Relaxed structures: CaInO2Cl

Films of CaInO2Cl with (100) faces were cut to different thicknesses. Each has the bulk's composition, and bare surfaces. Indices refer to the conventional cell of the ordered crystal (C2/m). The in-plane lattice was held at the bulk's, and all atoms relaxed.

CaInO2Cl (C2/m), relaxed in HSE06:
{"group": "C2/m", "cell": {"a": 11.178, "b": 3.943, "c": 8.657, "beta": 104.64}, "sites": [["Ca", "4i", 0.1244, 0, 0.2969], ["Cl", "4i", 0.1678, 0, 0.6264], ["In", "4i", 0.1335, 0.5, 0.9808], ["O", "4i", 0.0382, 0.5, 0.1765], ["O", "4i", 0.1879, 0, 0.061]]}

The (100) surface of CaInO2Cl (C2/m), 5.4 Å film, relaxed in HSE06:
10
Lattice="3.9563 0 0 0 8.5925 0 0 0 17.0127" pbc="T T F"
O 1.978 6.922 6.55
Cl 1.978 2.469 6.711
In 0 7.38 6.967
Ca 1.978 4.809 7.969
O 0 5.79 8.427
O 0 0.105 8.586
Ca 1.978 1.087 9.044
In 0 7.107 10.046
Cl 1.978 3.426 10.302
O 1.978 7.566 10.463

The (100) surface of CaInO2Cl (C2/m), 5.4 Å film, relaxed in PBEsol:
10
Lattice="3.9405 0 0 0 8.4367 0 0 0 17.0127" pbc="T T F"
O 1.97 6.875 6.535
Cl 1.97 2.251 6.78
In 0 7.398 6.982
Ca 1.97 4.723 7.801
O 0 5.658 8.292
O 0 0.13 8.72
Ca 1.97 1.066 9.212
In 0 6.827 10.031
Cl 1.97 3.538 10.233
O 1.97 7.35 10.478

The (100) surface of CaInO2Cl (C2/m), 5.4 Å film, relaxed in r2SCAN:
10
Lattice="3.9612 0 0 0 8.4868 0 0 0 17.0127" pbc="T T F"
O 1.981 6.942 6.55
Cl 1.981 2.285 6.757
In 0 7.431 6.977
Ca 1.981 4.761 7.816
O 0 5.706 8.3
O 0 0.117 8.712
Ca 1.981 1.062 9.197
In 0 6.878 10.036
Cl 1.981 3.538 10.256
O 1.981 7.367 10.463

The (100) surface of CaInO2Cl (C2/m), 10.8 Å film, relaxed in HSE06:
20
Lattice="3.9563 0 0 0 8.5925 0 0 0 22.4222" pbc="T T F"
O 1.978 6.93 6.528
Cl 1.978 2.173 7.015
In 0 7.433 6.999
Ca 1.978 4.727 7.723
O 0 5.626 8.23
O 0 8.516 8.764
Ca 1.978 0.878 9.529
In 0 6.733 9.988
Cl 1.978 3.591 10.422
O 1.978 7.264 10.5
O 0 5.875 11.922
Cl 0 0.956 12
In 1.978 6.406 12.434
Ca 0 3.668 12.893
O 1.978 4.623 13.658
O 1.978 7.513 14.192
Ca 0 8.412 14.699
Cl 0 2.374 15.407
In 1.978 5.706 15.423
O 0 6.209 15.894

The (100) surface of CaInO2Cl (C2/m), 10.8 Å film, relaxed in PBEsol:
20
Lattice="3.9405 0 0 0 8.4367 0 0 0 22.4222" pbc="T T F"
O 1.97 6.798 6.527
Cl 1.97 2.059 7.023
In 0 7.363 7.004
Ca 1.97 4.627 7.679
O 0 5.497 8.193
O 0 8.4 8.8
Ca 1.97 0.88 9.563
In 0 6.569 9.976
Cl 1.97 3.561 10.401
O 1.97 7.149 10.495
O 0 5.752 11.927
Cl 0 0.903 12.022
In 1.97 6.332 12.446
Ca 0 3.584 12.859
O 1.97 4.501 13.622
O 1.97 7.404 14.229
Ca 0 8.273 14.743
Cl 0 2.405 15.399
In 1.97 5.538 15.418
O 0 6.103 15.895

The (100) surface of CaInO2Cl (C2/m), 10.8 Å film, relaxed in r2SCAN:
20
Lattice="3.9612 0 0 0 8.4868 0 0 0 22.4222" pbc="T T F"
O 1.981 6.871 6.533
Cl 1.981 2.088 6.997
In 0 7.406 6.996
Ca 1.981 4.673 7.672
O 0 5.552 8.192
O 0 8.44 8.793
Ca 1.981 0.878 9.553
In 0 6.621 9.979
Cl 1.981 3.584 10.4
O 1.981 7.169 10.486
O 0 5.808 11.937
Cl 0 0.907 12.022
In 1.981 6.356 12.443
Ca 0 3.613 12.869
O 1.981 4.537 13.629
O 1.981 7.425 14.23
Ca 0 8.304 14.75
Cl 0 2.403 15.425
In 1.981 5.571 15.426
O 0 6.106 15.889

The (100) surface of CaInO2Cl (C2/m), 16.2 Å film, relaxed in HSE06:
30
Lattice="3.9563 0 0 0 8.5925 0 0 0 27.8317" pbc="T T F"
O 1.978 6.927 6.519
Cl 1.978 2.162 7.006
In 0 7.435 6.999
Ca 1.978 4.732 7.681
O 0 5.623 8.225
O 0 8.507 8.766
Ca 1.978 0.857 9.545
In 0 6.729 9.993
Cl 1.978 3.585 10.351
O 1.978 7.254 10.517
O 0 5.876 11.921
Cl 0 0.949 12
In 1.978 6.436 12.474
Ca 0 3.647 12.624
O 1.978 4.464 13.512
O 1.978 7.326 14.32
Ca 0 8.143 15.208
In 1.978 5.354 15.357
Cl 0 2.249 15.832
O 0 5.914 15.911
O 1.978 4.536 17.314
Cl 1.978 8.205 17.481
In 0 5.062 17.839
Ca 1.978 2.341 18.287
O 0 3.283 19.066
O 0 6.167 19.606
Ca 1.978 7.058 20.151
Cl 1.978 1.036 20.825
In 0 4.356 20.833
O 1.978 4.863 21.313

The (100) surface of CaInO2Cl (C2/m), 16.2 Å film, relaxed in PBEsol:
30
Lattice="3.9405 0 0 0 8.4367 0 0 0 27.8317" pbc="T T F"
O 1.97 6.782 6.52
Cl 1.97 2.037 7.025
In 0 7.348 7.004
Ca 1.97 4.618 7.649
O 0 5.48 8.192
O 0 8.378 8.802
Ca 1.97 0.848 9.578
In 0 6.552 9.98
Cl 1.97 3.545 10.349
O 1.97 7.121 10.508
O 0 5.744 11.932
Cl 0 0.88 12.01
In 1.97 6.347 12.481
Ca 0 3.55 12.633
O 1.97 4.343 13.5
O 1.97 7.233 14.332
Ca 0 8.026 15.199
In 1.97 5.229 15.35
Cl 0 2.26 15.821
O 0 5.833 15.9
O 1.97 4.456 17.324
Cl 1.97 8.031 17.482
In 0 5.024 17.851
Ca 1.97 2.292 18.254
O 0 3.199 19.03
O 0 6.096 19.64
Ca 1.97 6.958 20.182
Cl 1.97 1.103 20.806
In 0 4.228 20.828
O 1.97 4.794 21.312

The (100) surface of CaInO2Cl (C2/m), 16.2 Å film, relaxed in r2SCAN:
30
Lattice="3.9612 0 0 0 8.4868 0 0 0 27.8317" pbc="T T F"
O 1.981 6.853 6.529
Cl 1.981 2.057 6.994
In 0 7.389 6.997
Ca 1.981 4.655 7.644
O 0 5.53 8.187
O 0 8.413 8.798
Ca 1.981 0.837 9.566
In 0 6.594 9.982
Cl 1.981 3.548 10.349
O 1.981 7.135 10.494
O 0 5.779 11.933
Cl 0 0.863 12.056
In 1.981 6.359 12.47
Ca 0 3.566 12.671
O 1.981 4.384 13.517
O 1.981 7.261 14.314
Ca 0 8.079 15.161
In 1.981 5.287 15.362
Cl 0 2.295 15.775
O 0 5.866 15.899
O 1.981 4.51 17.337
Cl 1.981 8.097 17.483
In 0 5.051 17.849
Ca 1.981 2.321 18.266
O 0 3.233 19.033
O 0 6.116 19.644
Ca 1.981 6.99 20.188
Cl 1.981 1.102 20.837
In 0 4.257 20.834
O 1.981 4.792 21.303

The (100) surface of CaInO2Cl (C2/m), 21.6 Å film, relaxed in HSE06:
40
Lattice="3.9563 0 0 0 8.5925 0 0 0 33.2412" pbc="T T F"
O 1.978 6.905 6.523
Cl 1.978 2.145 7.014
In 0 7.414 7.003
Ca 1.978 4.714 7.688
O 0 5.604 8.233
O 0 8.489 8.769
Ca 1.978 0.842 9.55
In 0 6.713 9.998
Cl 1.978 3.576 10.361
O 1.978 7.238 10.522
O 0 5.866 11.932
Cl 0 0.939 11.981
In 1.978 6.427 12.48
Ca 0 3.634 12.632
O 1.978 4.46 13.523
O 1.978 7.321 14.329
Ca 0 8.116 15.231
In 1.978 5.359 15.364
Cl 0 2.244 15.702
O 0 5.91 15.935
O 1.978 4.532 17.306
Cl 1.978 8.197 17.539
In 0 5.083 17.877
Ca 1.978 2.326 18.01
O 0 3.121 18.912
O 0 5.982 19.719
Ca 1.978 6.808 20.609
In 0 4.015 20.761
Cl 1.978 0.911 21.26
O 1.978 4.575 21.309
O 0 3.204 22.719
Cl 0 6.866 22.881
In 1.978 3.729 23.244
Ca 0 1.007 23.691
O 1.978 1.953 24.473
O 1.978 4.838 25.009
Ca 0 5.728 25.553
In 1.978 3.028 26.238
Cl 0 8.297 26.227
O 0 3.537 26.718

The (100) surface of CaInO2Cl (C2/m), 21.6 Å film, relaxed in PBEsol:
40
Lattice="3.9405 0 0 0 8.4367 0 0 0 33.2412" pbc="T T F"
O 1.97 6.767 6.519
Cl 1.97 2.024 7.028
In 0 7.333 7.005
Ca 1.97 4.604 7.651
O 0 5.466 8.195
O 0 8.363 8.802
Ca 1.97 0.836 9.58
In 0 6.54 9.983
Cl 1.97 3.537 10.352
O 1.97 7.107 10.511
O 0 5.733 11.938
Cl 0 0.871 11.992
In 1.97 6.335 12.484
Ca 0 3.536 12.633
O 1.97 4.333 13.506
O 1.97 7.218 14.34
Ca 0 7.991 15.223
In 1.97 5.222 15.355
Cl 0 2.246 15.721
O 0 5.81 15.92
O 1.97 4.443 17.321
Cl 1.97 8.006 17.52
In 0 5.03 17.886
Ca 1.97 2.262 18.018
O 0 3.034 18.901
O 0 5.92 19.735
Ca 1.97 6.716 20.609
In 0 3.917 20.757
Cl 1.97 0.945 21.249
O 1.97 4.519 21.304
O 0 3.145 22.73
Cl 0 6.715 22.889
In 1.97 3.713 23.259
Ca 0 0.98 23.661
O 1.97 1.889 24.439
O 1.97 4.786 25.046
Ca 0 5.648 25.59
In 1.97 2.92 26.236
Cl 0 8.228 26.213
O 0 3.486 26.722

The (100) surface of CaInO2Cl (C2/m), 21.6 Å film, relaxed in r2SCAN:
40
Lattice="3.9612 0 0 0 8.4868 0 0 0 33.2412" pbc="T T F"
O 1.981 6.834 6.527
Cl 1.981 2.041 6.997
In 0 7.37 6.997
Ca 1.981 4.639 7.643
O 0 5.512 8.189
O 0 8.395 8.797
Ca 1.981 0.821 9.568
In 0 6.579 9.984
Cl 1.981 3.538 10.351
O 1.981 7.118 10.497
O 0 5.767 11.937
Cl 0 0.85 12.034
In 1.981 6.345 12.474
Ca 0 3.55 12.66
O 1.981 4.369 13.517
O 1.981 7.24 14.326
Ca 0 8.033 15.192
In 1.981 5.268 15.364
Cl 0 2.261 15.702
O 0 5.834 15.914
O 1.981 4.479 17.327
Cl 1.981 8.052 17.539
In 0 5.045 17.877
Ca 1.981 2.28 18.05
O 0 3.074 18.915
O 0 5.945 19.724
Ca 1.981 6.763 20.581
In 0 3.969 20.768
Cl 1.981 0.977 21.207
O 1.981 4.546 21.304
O 0 3.195 22.744
Cl 0 6.776 22.891
In 1.981 3.735 23.257
Ca 0 1.005 23.673
O 1.981 1.918 24.444
O 1.981 4.802 25.052
Ca 0 5.674 25.598
In 1.981 2.943 26.244
Cl 0 8.272 26.244
O 0 3.48 26.714
